Relaxed point defects in CuZnGaSe3 (Cm)

Each is one defect in a periodic cell, named by the atoms that it adds and removes. Nearby atoms may have rearranged, and its site needn't be the most stable one. Unless it was free, the lattice is the bulk crystal's, which may come from another functional.

One Se vacancy (Cu10Ga10Se29Zn10), relaxed in HSE06:
59
Lattice="-4.8533 0 10.2592 -0.6641 -9.9702 15.3785 -0.6641 9.9702 15.3785" pbc="T T T"
Se -1.34 0 7.256
Ga -1.906 -1.961 8.65
Ga -1.906 1.961 8.65
Cu -4.723 0 10.331
Se -0.625 -5.993 10.671
Se -0.602 -1.973 10.697
Se -0.602 1.973 10.697
Se -0.625 5.993 10.671
Zn -1.228 -3.987 11.958
Zn -1.228 3.987 11.958
Zn -0.757 0 12.214
Se -3.45 0 12.474
Ga -4.315 -1.958 13.718
Ga -4.315 1.958 13.718
Cu -0.772 -2.362 15.651
Cu -0.772 2.362 15.651
Se -3.058 -5.982 15.801
Se -3.102 -1.979 15.82
Se -3.102 1.979 15.82
Se -3.058 5.982 15.801
Zn -3.664 -4.005 17.13
Zn -3.664 4.005 17.13
Zn -3.696 0 17.173
Se -2.473 -8.004 19.248
Se -2.473 8.004 19.248
Se -2.484 -4.022 19.255
Se -2.499 0 19.294
Se -2.484 4.022 19.255
Cu -3.055 -6.016 20.506
Cu -3.043 -2.039 20.504
Cu -3.043 2.039 20.504
Cu -3.055 6.016 20.506
Se -1.93 -6.009 22.701
Se -1.943 -1.998 22.675
Se -1.943 1.998 22.675
Se -1.93 6.009 22.701
Ga -3.215 0 23.801
Ga -2.524 -3.966 23.974
Ga -2.524 3.966 23.974
Se -4.918 -7.985 24.383
Se -4.891 -3.954 24.352
Se -4.891 3.954 24.352
Se -4.918 7.985 24.383
Cu -5.502 -5.962 25.591
Cu -5.502 5.962 25.591
Se -1.567 0 25.851
Zn -1.845 -1.927 27.317
Zn -1.845 1.927 27.317
Se -4.354 -5.994 27.792
Se -4.354 5.994 27.792
Se -4.325 -1.991 27.859
Se -4.325 1.991 27.859
Ga -4.996 -4.016 29.143
Ga -4.996 4.016 29.143
Ga -5.007 0 29.174
Se -3.677 0 31.189
Zn -4.346 -1.978 32.506
Zn -4.346 1.978 32.506
Cu -3.959 0 35.808
